Relaxed surfaces of KEuF4 (Pnma)

Miller indices refer to the conventional cell with roughly a = 6.2 Å, b = 3.7 Å, c = 15.4 Å. A slab's termination, or an adsorbate's site, needn't be the most stable one. Unless it was free, the lattice is the bulk crystal's, which may come from another functional.

A (111) slab (16 Eu, 64 F and 16 K atoms, net moment 96 μB), relaxed in r2SCAN:
96
Lattice="7.1691 0 0 1.882 15.7137 0 0 0 27.991" pbc="T T F"
F 1.024 3.475 7.933
F 3.568 8.409 8.21
F 6.839 14.194 8.185
F 7.594 8.411 8.318
F 6.782 0.837 8.361
K 1.652 5.952 8.449
F 3.534 2.017 8.707
F 3.534 11.142 8.793
K 2.456 13.685 8.765
F 6.334 5.992 9.112
Eu 5.513 7.999 9.322
F 8.181 11.661 9.344
Eu 4.802 0.223 9.366
Eu 1.273 2.01 9.461
Eu 2.034 9.723 9.523
F 4.289 15.626 9.719
K 4.562 4.118 9.802
K 5.69 12.031 9.771
F 3.809 6.556 10.085
F 6.719 9.613 10.375
F 2.017 3.863 10.49
F 6.477 2.559 10.649
F 8.456 15.55 10.747
F 3.989 9.129 10.79
F 6.205 14.251 10.931
F 1.58 7.851 11.103
F 3.679 13.287 11.281
F 4.238 1.196 11.457
F 5.948 7.424 11.517
K 7.141 5.134 11.682
F 1.762 10.43 11.722
F 1.44 1.339 11.781
K 8.269 12.999 11.944
Eu 4.572 15.097 12.245
F 4.531 5.159 12.34
Eu 3.628 7.23 12.28
Eu 6.323 1.222 12.633
Eu 7.263 9.129 12.638
F 6.433 11.214 12.597
K 2.646 3.336 12.989
F 1.952 5.909 13.135
K 3.821 11.182 13.074
F 2.353 14.995 13.091
F 7.162 3.142 13.423
F 5.001 8.885 13.4
F 6.633 15.199 13.514
F 2.115 8.5 13.727
F 4.665 2.121 14.015
F 4.386 13.593 13.976
F 6.936 7.214 14.264
F 2.418 0.515 14.477
F 4.05 6.828 14.591
F 1.889 12.572 14.568
F 6.698 0.719 14.9
K 5.23 4.531 14.917
F 7.099 9.804 14.857
K 6.405 12.377 15.002
F 2.618 4.499 15.395
Eu 1.788 6.585 15.353
Eu 2.728 14.491 15.358
Eu 4.479 0.617 15.746
Eu 5.423 8.484 15.711
F 4.52 10.555 15.651
K 0.782 2.714 16.047
F 7.611 14.375 16.21
F 7.289 5.284 16.269
K 1.91 10.579 16.309
F 3.104 8.289 16.474
F 4.813 14.518 16.534
F 5.372 2.427 16.71
F 7.472 7.863 16.888
F 2.846 1.463 17.06
F 0.595 0.164 17.244
F 5.062 6.585 17.201
F 2.574 13.154 17.342
F 7.034 11.851 17.501
F 2.332 6.101 17.616
F 5.242 9.157 17.906
K 3.361 3.682 18.22
K 4.489 11.596 18.189
F 4.762 0.087 18.272
Eu 7.017 5.991 18.468
Eu 7.778 13.704 18.53
F 0.87 4.053 18.647
Eu 4.249 15.491 18.625
Eu 3.538 7.714 18.669
F 2.717 9.722 18.879
K 6.595 2.029 19.226
F 5.518 4.572 19.198
F 5.517 13.696 19.284
K 7.4 9.762 19.542
F 2.269 14.877 19.63
F 1.457 7.303 19.673
F 2.212 1.519 19.806
F 5.483 7.304 19.781
F 8.027 12.239 20.058

A (113) slab (16 Eu, 64 F and 16 K atoms, net moment 96 μB), relaxed in r2SCAN:
96
Lattice="7.1691 0 0 -1.523 18.0699 0 0 0 27.5565" pbc="T T F"
F 4.574 0.497 7.764
K 6.377 6.885 8.509
F 0.917 8.759 8.501
F 5.597 11.649 8.536
K 1.923 16.276 8.499
F 2.209 11.49 8.551
F 6.454 3.095 8.865
F 0.996 5.246 9.19
Eu 0.252 10.633 9.361
Eu 4.718 1.762 9.461
F 3.416 3.658 9.487
F 5.671 9.094 9.657
F 2.399 1.322 9.876
F 2.718 14.159 9.908
Eu 3.866 12.218 10.055
Eu 1.156 3.335 10.239
F 5.338 13.832 10.231
F 2.863 17.7 10.412
F 0.354 16.615 10.473
F 6.609 1.168 10.628
K 1.808 7.27 10.628
K 4.959 16.271 10.829
F 1.475 11.834 10.943
F 3.453 9.991 11.098
F 6.327 7.015 11.246
F 5.874 11.245 11.17
F 0.662 9.413 11.325
K 4.499 5.112 11.41
K 0.39 14.108 11.395
F 6.531 3.613 11.7
F 4.26 2.009 11.782
F 1.959 4.76 11.786
Eu 2.708 0.017 11.933
Eu 5.5 9.036 11.936
F 1.452 2.006 12.219
F 3.802 7.482 12.3
F 3.6 12.322 12.397
F -1.057 17.716 12.652
Eu 6.326 1.624 12.937
Eu 1.985 10.686 12.913
F 1.018 16.072 13.06
F 5.637 14.982 13.171
F 3.234 17.762 13.151
K 0.004 5.649 13.51
K 3.053 14.598 13.544
F -0.27 10.207 13.584
F 1.137 12.683 13.575
F 4.001 9.768 13.734
F 1.645 8.302 13.823
K 2.593 3.471 14.013
F 4.509 5.387 13.982
F 5.916 7.863 13.973
K 5.642 12.421 14.046
F 2.412 0.307 14.406
F 0.009 3.088 14.385
F 4.628 1.998 14.496
Eu 3.661 7.384 14.643
Eu -0.679 16.446 14.62
F 6.703 0.354 14.904
F 2.046 5.748 15.16
F 1.844 10.588 15.257
F 4.194 16.064 15.338
Eu 0.146 9.034 15.62
Eu 2.938 18.053 15.624
F 3.687 13.31 15.771
F 1.386 16.061 15.774
F -0.885 14.457 15.857
K 1.147 12.958 16.146
K 5.256 3.962 16.161
F 4.984 8.657 16.231
F -0.681 11.055 16.311
F -0.228 6.825 16.386
F 2.193 8.079 16.459
F 4.171 6.236 16.614
K 0.687 1.799 16.728
K 3.838 10.8 16.928
F -0.963 16.902 16.928
F 2.783 0.37 17.145
F 5.292 1.455 17.083
F 0.308 4.238 17.325
Eu 4.49 14.735 17.317
Eu 1.78 5.852 17.501
F 2.928 3.91 17.648
F 3.247 16.748 17.68
F -0.025 8.976 17.9
F 2.23 14.412 18.07
Eu 0.928 16.307 18.095
Eu 5.394 7.437 18.196
F 4.65 12.824 18.366
F -0.808 14.975 18.692
F 0.049 6.421 19.02
F 3.437 6.58 19.006
K -0.731 11.185 19.048
K 3.723 1.794 19.057
F 4.729 9.311 19.056
F 1.072 17.573 19.793

A (101) slab (8 Eu, 32 F and 8 K atoms, net moment 48 μB), relaxed in r2SCAN:
48
Lattice="3.6732 0 0 0 16.5793 0 0 0 28.0999" pbc="T T F"
F 0.918 0.832 7.942
K 2.755 2.592 8.205
F 2.755 14.95 8.272
F 2.755 5.325 8.698
Eu 0.918 15.794 9.382
F 2.755 0.505 9.924
F 0.918 3.471 9.928
Eu 0.918 5.701 10.142
F 2.755 7.353 10.268
F 2.755 14.358 10.727
K 0.918 11.953 10.822
F 0.918 9.321 11.03
F 2.755 4.959 11.363
K 2.755 2.368 11.646
F 0.918 16.201 11.734
F 0.918 6.883 12.202
Eu 2.755 8.587 12.237
F 2.755 10.881 12.328
F 0.918 13.714 12.637
Eu 2.755 15.103 12.967
F 0.918 2.989 13.453
F 2.755 0.821 13.695
F 0.918 9.124 13.714
K 2.755 4.934 13.901
K 0.918 11.645 14.199
F 2.755 7.455 14.386
F 0.918 15.758 14.404
F 2.755 13.59 14.647
Eu 0.918 1.476 15.132
F 2.755 2.866 15.463
F 0.918 5.699 15.771
Eu 0.918 7.992 15.863
F 2.755 9.696 15.898
F 2.755 0.378 16.366
K 0.918 14.211 16.454
F 0.918 11.62 16.737
F 2.755 7.259 17.07
K 2.755 4.626 17.278
F 0.918 2.221 17.372
F 0.918 9.227 17.832
Eu 2.755 10.878 17.958
F 2.755 13.109 18.172
F 0.918 16.074 18.176
Eu 2.755 0.785 18.717
F 0.918 11.254 19.402
F 0.918 1.63 19.828
K 0.918 13.987 19.895
F 2.755 15.747 20.158

A (001) slab (4 Eu, 16 F and 4 K atoms, net moment 24 μB), relaxed in r2SCAN:
24
Lattice="3.6732 0 0 0 6.1566 0 0 0 29.4497" pbc="T T F"
K 0.918 4.402 7.936
F 2.755 2.685 8.005
F 0.918 0.664 8.761
Eu 2.755 1.52 9.899
F 0.918 3.061 10.03
F 2.755 5.291 10.223
F 0.918 0.788 11.429
F 2.755 3.055 11.779
Eu 0.918 4.611 11.816
F 2.755 5.498 12.911
F 0.918 3.661 13.856
K 2.755 1.703 13.97
K 2.755 4.781 15.479
F 0.918 0.583 15.593
F 2.755 2.42 16.538
Eu 0.918 1.533 17.633
F 2.755 6.133 17.671
F 0.918 3.866 18.021
F 2.755 2.213 19.227
F 0.918 6.139 19.419
Eu 2.755 4.598 19.55
F 0.918 3.742 20.689
F 2.755 5.763 21.445
K 0.918 1.323 21.514

A (111) slab (16 Eu, 64 F and 16 K atoms, net moment 96 μB), relaxed in r2SCAN:
96
Lattice="7.1691 0 0 1.882 15.7137 0 0 0 27.8506" pbc="T T F"
F 4.057 13.617 8.012
F 1.614 7.612 8.156
F 5.708 7.801 8.225
F 7.009 14.994 8.203
F 1.152 1.13 8.478
F 4.044 1.513 8.529
K 7.004 5.498 8.528
K 8.425 12.861 8.463
F 1.893 10.265 8.72
F 4.466 5.369 8.974
Eu 4.71 15.323 9.126
Eu 3.623 7.349 9.244
F 6.51 11.081 9.174
Eu 6.161 1 9.443
Eu 7.356 9.069 9.437
K 2.53 3.237 9.743
K 3.968 11.396 9.73
F 6.932 3.116 9.782
F 2.274 14.899 9.865
F 1.981 5.823 10.056
F 4.874 8.974 10.283
F 6.55 15.241 10.621
F 2.108 8.425 10.725
F 4.443 13.691 10.791
F 4.618 2.132 10.957
F 6.889 7.179 10.988
F 1.955 12.576 11.228
F 2.325 0.611 11.298
F 4.09 6.785 11.439
K 5.226 4.486 11.608
F 7.074 9.78 11.607
F 6.724 0.76 11.736
K 6.508 12.402 11.72
Eu 2.75 14.482 12.142
Eu 1.761 6.568 12.221
F 2.607 4.488 12.307
F 4.606 10.583 12.492
Eu 5.401 8.499 12.557
Eu 4.412 0.658 12.651
F 7.66 14.393 12.945
K 0.699 2.695 12.959
K 1.967 10.551 12.974
F 7.223 5.269 13.063
F 3.137 8.247 13.316
F 4.758 14.599 13.427
F 5.294 2.524 13.57
F 7.405 7.858 13.634
F 2.57 12.95 13.883
F 2.717 1.497 13.968
F 5.051 6.589 14.217
F 7.162 11.923 14.28
F 2.411 15.562 14.423
F 2.15 6.2 14.535
F 5.233 9.178 14.788
F 4.796 0.054 14.905
K 3.32 3.897 14.877
K 4.588 11.752 14.891
Eu 8.045 13.79 15.2
Eu 7.055 5.949 15.294
F 0.681 3.864 15.359
F 2.68 9.96 15.544
Eu 3.526 7.879 15.63
Eu 4.419 15.678 15.708
K 5.948 2.045 16.13
F 5.733 13.687 16.114
F 5.382 4.667 16.244
K 7.23 9.961 16.242
F 1.197 7.662 16.411
F 3.333 1.871 16.623
F 2.962 13.837 16.553
F 5.567 7.268 16.862
F 7.838 12.315 16.893
F 0.844 0.756 17.059
F 3.179 6.022 17.126
F 7.788 14.92 17.23
F 7.582 5.473 17.568
F 3.306 8.624 17.795
F 4.895 15.262 17.985
K 1.319 3.051 18.121
K 2.757 11.21 18.108
F 5.524 11.331 18.069
Eu 5.1 5.378 18.413
Eu 6.295 13.447 18.408
Eu 1.664 7.098 18.606
F 5.947 3.366 18.676
Eu 2.459 14.837 18.725
F 7.99 9.078 18.877
F 3.394 4.182 19.13
K 5.452 8.949 19.323
F 8.412 12.934 19.321
K 4.031 1.587 19.387
F 4.135 13.317 19.372
F 6.748 6.646 19.626
F 7.329 15.167 19.648
F 3.673 6.835 19.695
F 1.23 0.831 19.838

A (211) slab (20 Eu, 80 F and 20 K atoms, net moment 120 μB), relaxed in r2SCAN:
120
Lattice="9.585 0 0 2.8153 15.5735 0 0 0 27.4925" pbc="T T F"
F 11.739 15.281 7.229
K 7.607 11.382 7.87
K 2.742 12.758 7.911
F 3.027 7.601 8.039
F 10.225 11.107 8.109
F 2.199 0.919 8.437
F 5.403 12.929 8.388
F 3.137 10.256 8.501
F 8.622 8.926 8.565
Eu 9.547 1.05 8.746
Eu 10.909 9.082 8.824
F 7.922 13.697 8.983
F 7.395 1.712 9.089
F 4.782 0.865 9.411
F 6.741 7.087 9.428
F 10.031 3.065 9.482
F 3.554 14.65 9.58
Eu 6.07 14.708 9.581
Eu 4.436 6.949 9.68
K 3.123 3.128 9.768
F 5.134 4.871 9.777
K 7.814 4.654 9.9
F 2.552 5.736 9.947
F 9.809 7.228 10.123
K 4.661 11.022 10.308
F 7.288 10.671 10.361
K 9.463 12.354 10.467
F 2.67 8.39 10.595
F 9.916 9.841 10.712
Eu 7.903 8.557 10.816
F 2.513 12.477 10.842
F 8.91 0.734 10.945
F 5.453 8.643 10.949
Eu 6.39 0.885 10.989
F 5.151 13.355 11.25
F 2.15 0.417 11.456
F 7.453 14.809 11.505
F 4.484 1.936 11.768
F 7.107 2.816 11.814
F 10.273 14.442 11.76
Eu 1.643 6.557 11.876
F 4.115 6.621 11.934
Eu 3.153 14.348 11.889
F 9.227 5.374 12.106
K 9.786 2.827 12.253
F 2.3 4.44 12.284
F 6.881 6.826 12.421
K 4.971 4.331 12.592
K 11.438 10.553 12.625
F 9.371 7.941 12.674
K 6.653 11.996 12.82
F 7.095 9.426 12.89
F 4.514 10.42 12.962
F 9.273 12.137 13.083
Eu 3.654 0.486 13.347
F 6.094 0.469 13.309
F 2.708 8.23 13.322
Eu 5.133 8.289 13.359
F 11.864 12.991 13.532
F 8.91 0.045 13.747
F 4.63 14.456 13.745
F 1.676 1.51 13.961
Eu 8.406 6.212 14.133
Eu 9.885 14.016 14.146
F 1.246 6.271 14.171
F 7.445 14.032 14.183
F 4.267 2.365 14.41
F 9.026 4.081 14.531
F 6.444 5.076 14.603
K 6.887 2.505 14.672
F 4.169 6.56 14.818
K 2.102 3.948 14.868
K 8.568 10.17 14.901
F 6.659 7.675 15.072
F 11.239 10.061 15.208
K 3.754 11.675 15.24
F 4.313 9.127 15.387
Eu 0.801 0.153 15.604
Eu 2.312 7.944 15.617
F 9.425 7.88 15.559
F 3.267 0.06 15.732
F 6.433 11.685 15.678
F 9.056 12.565 15.725
F 11.39 14.084 16.036
F 8.902 15.266 15.988
F 8.388 1.147 16.243
F 8.087 5.858 16.544
Eu 7.149 13.616 16.503
F 4.629 13.767 16.548
F 1.441 2.024 16.651
Eu 5.636 5.944 16.677
F 3.623 4.661 16.78
F 1.284 6.111 16.897
K 4.076 2.147 17.026
F 6.251 3.83 17.132
K 8.879 3.479 17.184
F 3.73 7.273 17.37
F 10.987 8.765 17.545
K 5.725 9.847 17.592
F 8.406 9.631 17.715
K 10.416 11.373 17.724
Eu 9.103 7.552 17.813
F 3.215 15.425 17.912
Eu 10.285 15.366 17.912
F 3.508 11.437 18.01
F 6.799 7.414 18.065
F 8.757 13.636 18.082
F 6.144 12.789 18.403
F 5.617 0.804 18.51
Eu 2.63 5.42 18.668
Eu 3.993 13.451 18.746
F 4.917 5.576 18.928
F 0.817 4.245 18.991
F 8.136 1.573 19.104
F 11.34 13.583 19.056
F 3.314 3.395 19.384
F 10.512 6.9 19.454
K 1.212 1.743 19.582
K 5.932 3.119 19.622
F 4.616 14.794 20.264

A (013) slab (16 Eu, 64 F and 16 K atoms, net moment 96 μB), relaxed in r2SCAN:
96
Lattice="6.1566 0 0 0 18.9315 0 0 0 27.0545" pbc="T T F"
F 6.056 0.013 7.892
F 3.925 3.118 7.919
F 3.179 9.479 7.892
F 5.31 12.583 7.919
F 2.299 6.688 8.018
F 0.779 16.154 8.018
K 1.567 4.07 8.521
K 1.511 13.536 8.521
F 2.296 0.979 8.784
F 0.782 10.445 8.784
Eu 4.553 1.292 8.961
Eu 4.681 10.758 8.961
K 4.462 5.484 9.281
Eu 1.646 8.317 9.283
K 4.773 14.95 9.281
Eu 1.432 17.783 9.283
F 5.406 8.457 9.496
F 3.829 17.923 9.496
F 5.726 2.973 9.904
F 3.509 12.438 9.904
F 0.673 6.211 10.091
F 2.405 15.676 10.091
F 6.118 0.212 10.442
F 3.117 9.678 10.442
F 3.132 7.157 10.732
F 6.103 16.622 10.732
F 2.57 4.408 10.974
F 0.508 13.874 10.974
F 3.752 1.179 11.094
F 5.483 10.645 11.094
K 1.376 1.995 11.61
K 1.703 11.461 11.61
F 0.88 8.372 11.677
F 2.199 17.837 11.677
Eu 4.673 8.609 11.885
Eu 4.562 18.074 11.885
Eu 1.546 6.039 12.187
Eu 1.533 15.505 12.187
F 5.347 6.331 12.447
F 3.888 15.797 12.447
K 4.464 3.261 12.469
K 4.771 12.727 12.469
F 0.668 4.07 13.012
F 2.411 13.536 13.012
F 5.564 0.79 13.063
F 3.671 10.256 13.063
F 3.082 7.509 13.301
F 6.153 16.974 13.301
F 3.075 5.009 13.753
F 0.003 14.474 13.753
F 2.485 2.261 13.992
F 5.489 8.447 14.043
F 0.593 11.727 13.992
F 3.746 17.913 14.043
F 0.81 6.186 14.607
K 1.693 9.256 14.585
F 2.268 15.652 14.607
K 1.386 18.722 14.585
Eu 4.611 6.478 14.868
Eu 4.624 15.944 14.868
Eu 1.484 3.908 15.169
Eu 1.594 13.374 15.169
K 4.454 1.057 15.444
F 5.277 4.145 15.377
K 4.781 10.522 15.444
F 3.958 13.611 15.377
F 0.674 1.873 15.961
F 2.404 11.338 15.961
F 3.587 8.109 16.081
F 5.648 17.575 16.081
F 3.025 5.361 16.322
F 0.053 14.826 16.322
F 3.039 2.839 16.613
F 0.039 12.305 16.613
F 5.483 6.307 16.964
F 3.751 15.772 16.964
F 2.648 0.079 17.15
F 0.431 9.545 17.15
F 0.751 4.06 17.559
F 2.327 13.526 17.559
Eu 4.51 4.2 17.772
K 1.695 7.033 17.773
Eu 4.724 13.665 17.772
K 1.383 16.499 17.773
Eu 1.475 1.759 18.094
Eu 1.603 11.225 18.094
F 5.374 2.072 18.271
F 3.861 11.538 18.271
K 4.59 8.447 18.534
K 4.645 17.913 18.534
F 3.858 5.829 19.036
F 5.377 15.295 19.036
F 2.232 9.4 19.136
F 0.846 18.865 19.136
F 2.978 3.038 19.163
F 0.1 12.504 19.163

A (112) slab (16 Eu, 64 F and 16 K atoms, net moment 96 μB), relaxed in r2SCAN with the first 38 atoms held:
96
Lattice="7.1691 0 0 -3.4051 16.6364 0 0 0 28.6992" pbc="T T F"
F -0.036 3.158 12.163
F 1.97 5.999 12.309
F 4.614 2.067 12.403
Eu 0.101 9.178 12.407
K 1.181 13.139 12.416
F 2.401 0.412 12.609
F -0.726 11.247 12.722
F 6.707 0.526 13.121
F 4.988 8.848 13.112
Eu -2.543 15.174 13.16
K 3.824 11.149 13.305
F 2.124 8.408 13.396
F -0.242 7.032 13.618
K 5.227 4.291 13.709
Eu 4.425 0.267 13.854
F 4.063 6.592 13.902
F 2.344 14.914 13.893
F 2.608 4.194 14.292
F -0.519 15.028 14.405
K 0.701 2.301 14.598
Eu 1.781 6.262 14.607
F -2.732 13.373 14.611
F -0.088 9.442 14.705
F 1.918 12.283 14.851
F 5.251 1.961 15.082
F 0.088 4.802 15.228
F 2.732 0.871 15.321
Eu 5.388 7.982 15.326
K -0.701 11.943 15.334
F -2.886 15.853 15.528
F 4.562 10.05 15.641
F 3.106 7.652 16.03
F 1.42 15.966 16.04
Eu 2.744 13.977 16.078
K 1.942 9.953 16.223
F 0.242 7.212 16.315
F 5.045 5.836 16.536
K 3.345 3.095 16.628
F 3.718 9.328 7.949
F 0.37 9.44 8.03
F -0.906 6.644 8.355
K 4.532 4.707 8.619
Eu -1.581 8.62 8.89
F -1.651 14.965 8.985
F 1.022 15.851 9.001
F 3.628 11.753 9.065
K 2.959 14.239 9.322
F 3.862 7.097 9.449
Eu 2.076 10.281 9.437
F 6.32 3.226 9.548
F 1.13 12.256 9.65
F 4.113 1.675 9.93
F 1.317 1.561 10.042
K -1.392 12.495 10.184
Eu -0.631 16.401 10.229
F -0.407 10.029 10.316
F 4.021 9.484 10.592
K -0.061 5.447 10.664
F 1.605 8.217 10.711
Eu 6.265 1.495 10.889
F -1.198 7.685 11.026
F -3.029 16.079 11.006
F 4.442 5.303 11.347
K 2.571 3.319 11.602
F 1.335 16.215 11.612
Eu 3.653 7.419 11.666
F -0.855 14.586 11.683
F 1.797 10.617 11.766
F 3.812 13.474 11.974
Eu -0.859 15.738 16.74
F 2.217 5.371 16.798
F 0.409 13.684 16.843
F -2.378 13.741 17.335
K 5.954 1.112 17.53
Eu -0.142 5.051 17.578
F 5.199 8.33 17.624
F 2.531 12.189 17.618
F 0.901 3.067 17.832
F 3.368 0.795 17.966
F 5.43 3.615 18.064
Eu 3.544 6.734 18.133
F 0.078 10.939 18.212
F -2.584 16.289 18.232
K 4.564 10.74 18.307
F 2.365 14.721 18.378
F 2.696 8.689 18.733
Eu 0.77 12.936 18.979
F -0.518 14.852 19.036
F 1.458 6.099 19.078
F 5.575 6.191 19.146
K 0.16 8.368 19.099
Eu -2.826 14.375 19.564
K 1.787 1.383 19.81
F -1.373 12.592 19.946
F 2.597 13.007 20.359
F -2.695 15.921 21.016

A (110) slab (16 Eu, 64 F and 16 K atoms, net moment 96 μB), relaxed in r2SCAN:
96
Lattice="7.1691 0 0 0 15.3938 0 0 0 29.0284" pbc="T T F"
F 1.059 0.546 8.034
F 3.969 0.979 8.032
F 5.003 14.089 8.194
F 2.09 12.709 8.26
K 2.294 2.77 8.801
K 6.521 12.072 8.792
Eu 6.078 0.659 9.045
Eu 2.757 14.603 8.996
F 6.909 2.725 9.17
F 7.026 6.907 9.541
F 0.013 9.627 9.548
F 3.934 7.019 9.613
F 0.306 14.358 9.819
F 4.633 10.471 9.853
F 4.507 2.152 10.28
K 5.304 4.683 10.292
K 2.081 10.888 10.387
Eu 5.517 8.56 10.517
F 4.59 14.887 10.492
F 2.521 4.749 10.55
Eu 1.803 6.823 10.661
F 2.239 0.671 10.896
F 2.508 13.379 10.964
F 6.638 0.887 11.34
F 3.068 8.643 11.346
F 0.045 12.381 11.633
F 0.181 5.552 11.775
F 0.288 8.218 11.884
K 0.655 3.039 12.038
K 4.618 12.306 12.095
Eu 0.809 14.435 12.121
Eu 4.36 1.02 12.225
F 5.069 7.061 12.454
F 5.235 9.729 12.49
F 5.264 3.027 12.731
F 2.269 6.731 12.917
F 5.724 14.517 12.952
F 2.741 10.683 13.172
F 2.661 2.113 13.332
F 2.81 14.854 13.349
K 3.362 4.584 13.741
Eu 3.571 8.655 13.675
K 0.09 10.75 13.706
Eu 7.091 6.712 13.753
F 0.462 0.604 14.149
F 0.65 13.327 14.156
F 0.765 4.697 14.284
F 1.304 8.57 14.452
F 4.744 0.873 14.577
F 5.284 12.394 14.744
F 5.399 5.631 14.872
F 5.586 8.3 14.88
K 5.959 3.053 15.323
K 2.686 12.281 15.288
Eu 6.126 14.409 15.275
Eu 2.478 0.958 15.353
F 3.239 7.158 15.679
F 3.388 9.81 15.696
F 3.308 2.986 15.856
F 0.324 6.82 16.076
F 3.779 14.428 16.112
F 0.784 10.724 16.297
F 0.814 2.033 16.539
F 0.98 14.758 16.575
Eu 1.689 8.717 16.803
K 1.43 4.609 16.934
Eu 5.24 6.738 16.907
K 5.393 10.736 16.991
F 5.76 0.521 17.144
F 5.867 13.249 17.253
F 6.004 4.684 17.396
F 2.98 0.946 17.682
F 6.58 8.584 17.688
F 3.541 5.682 18.065
F 3.81 8.368 18.132
Eu 4.245 14.52 18.367
Eu 0.532 0.863 18.511
F 1.459 7.19 18.536
F 3.528 12.445 18.478
K 3.968 3.192 18.642
F 1.542 9.849 18.749
K 0.744 12.38 18.736
F 1.416 2.774 19.175
F 5.742 6.661 19.209
F 2.114 14.716 19.416
F 6.036 1.93 19.481
F 6.192 14.604 19.488
F 6.309 10.422 19.859
Eu 3.292 6.907 20.033
Eu 7.139 8.356 19.983
K 6.697 4.376 20.237
K 3.754 10.467 20.228
F 3.959 5.012 20.769
F 1.046 6.392 20.835
F 4.99 8.243 20.994
F 2.079 8.675 20.996

A (111) slab (16 Eu, 64 F and 16 K atoms, net moment 96 μB), relaxed in r2SCAN with the first 36 atoms held:
96
Lattice="7.1691 0 0 1.882 15.7137 0 0 0 27.7194" pbc="T T F"
K 7.109 5.158 11.741
F 1.794 10.404 11.762
F 1.42 1.35 11.862
K 8.35 12.979 11.917
F 4.49 5.171 12.332
Eu 3.663 7.262 12.257
Eu 4.626 15.116 12.27
Eu 6.307 1.231 12.631
Eu 7.27 9.085 12.644
F 6.444 11.176 12.569
K 2.583 3.368 12.984
F 2.344 14.997 13.039
F 1.97 5.943 13.139
K 3.824 11.189 13.16
F 4.988 8.892 13.398
F 7.133 3.124 13.522
F 6.65 15.204 13.52
F 2.124 8.512 13.759
F 4.614 2.097 13.96
F 4.437 13.617 14.031
F 6.927 7.201 14.232
F 2.401 0.51 14.471
F 1.918 12.59 14.469
F 4.063 6.822 14.594
K 5.227 4.525 14.831
F 7.081 9.771 14.852
F 6.707 0.716 14.952
K 6.468 12.346 15.007
Eu 1.781 6.629 15.347
F 2.608 4.538 15.422
Eu 2.744 14.483 15.36
Eu 4.425 0.598 15.721
Eu 5.388 8.452 15.734
F 4.562 10.543 15.659
K 0.701 2.735 16.074
F 7.631 14.364 16.129
F 1.029 3.399 7.988
F 8.118 14.895 8.071
F 3.566 8.296 8.228
F 7.631 8.374 8.325
F 5.504 14.126 8.252
K 1.668 5.864 8.496
F 6.066 1.791 8.64
F 3.231 1.787 8.663
K 2.971 13.516 8.67
F 3.664 10.949 8.819
F 6.317 5.949 9.105
Eu 4.668 0.062 9.189
Eu 5.518 7.95 9.288
F 8.316 11.663 9.367
Eu 1.045 1.962 9.547
Eu 2.047 9.681 9.536
K 4.568 3.866 9.634
K 5.765 11.975 9.849
F 4.138 15.608 10.003
F 3.861 6.503 10.098
F 6.784 9.573 10.378
F 1.951 3.799 10.469
F 6.604 0.111 10.601
F 4.007 9.092 10.789
F 6.549 2.799 10.972
F 6.31 14.261 10.951
F 1.609 7.829 11.128
F 4.259 1.168 11.418
F 3.813 13.207 11.419
F 5.963 7.428 11.528
K 1.943 10.556 16.229
F 7.257 5.305 16.286
F 3.078 8.29 16.524
F 4.83 14.461 16.645
F 5.238 2.464 16.701
F 7.43 7.893 16.958
F 2.712 1.365 17.099
F 5.037 6.596 17.238
F 2.571 12.993 17.209
F 2.35 15.645 17.543
F 2.251 6.107 17.656
F 5.186 9.2 17.921
K 3.225 3.746 18.027
F 7.288 11.813 17.957
F 4.843 0.123 18.163
K 4.57 11.646 18.157
Eu 7.97 13.901 18.38
Eu 6.991 5.967 18.467
F 0.693 3.926 18.685
Eu 3.533 7.698 18.725
Eu 4.388 15.461 18.743
F 2.709 9.735 19.004
K 5.966 2.262 19.249
F 5.308 4.713 19.202
K 7.331 9.462 19.361
F 5.8 13.747 19.376
F 1.443 7.232 19.746
F 5.561 7.388 19.799
F 2.566 14.328 19.77
F 3 1.408 19.96
